Relaxed crystal structures

La5Ir2Pt2 (Cmce), relaxed in r2SCAN:
{"group": "Cmce", "cell": {"a": 15.039, "b": 7.933, "c": 7.84}, "sites": [["La", "4a", 0, 0, 0], ["La", "16g", 0.134, 0.173, 0.3343], ["Ir", "8f", 0, 0.1304, 0.6292], ["Pt", "8d", 0.2037, 0, 0]]}

Pr5Pb2Bi2 (Cmce), relaxed in r2SCAN:
{"group": "Cmce", "cell": {"a": 16.254, "b": 8.59, "c": 8.636}, "sites": [["Pr", "4a", 0, 0, 0], ["Pr", "16g", 0.1346, 0.1678, 0.3359], ["Pb", "8f", 0, 0.136, 0.6359], ["Bi", "8d", 0.2033, 0, 0]]}

La5Ir2Hg2 (Cmce), relaxed in r2SCAN:
{"group": "Cmce", "cell": {"a": 16.368, "b": 7.718, "c": 8.221}, "sites": [["La", "4a", 0, 0, 0], ["La", "16g", 0.1194, 0.163, 0.3296], ["Ir", "8f", 0, 0.1374, 0.6322], ["Hg", "8d", 0.2135, 0, 0]]}

La5In2Bi2 (Cmce), relaxed in r2SCAN:
{"group": "Cmce", "cell": {"a": 16.588, "b": 8.689, "c": 8.694}, "sites": [["La", "4a", 0, 0, 0], ["La", "16g", 0.1359, 0.1732, 0.3309], ["In", "8f", 0, 0.1227, 0.6222], ["Bi", "8d", 0.2037, 0, 0]]}

La5Ga2Sb2 (Cmce), relaxed in r2SCAN:
{"group": "Cmce", "cell": {"a": 16.242, "b": 8.401, "c": 8.404}, "sites": [["La", "4a", 0, 0, 0], ["La", "16g", 0.1343, 0.1736, 0.3302], ["Ga", "8f", 0, 0.1164, 0.614], ["Sb", "8d", 0.2037, 0, 0]]}
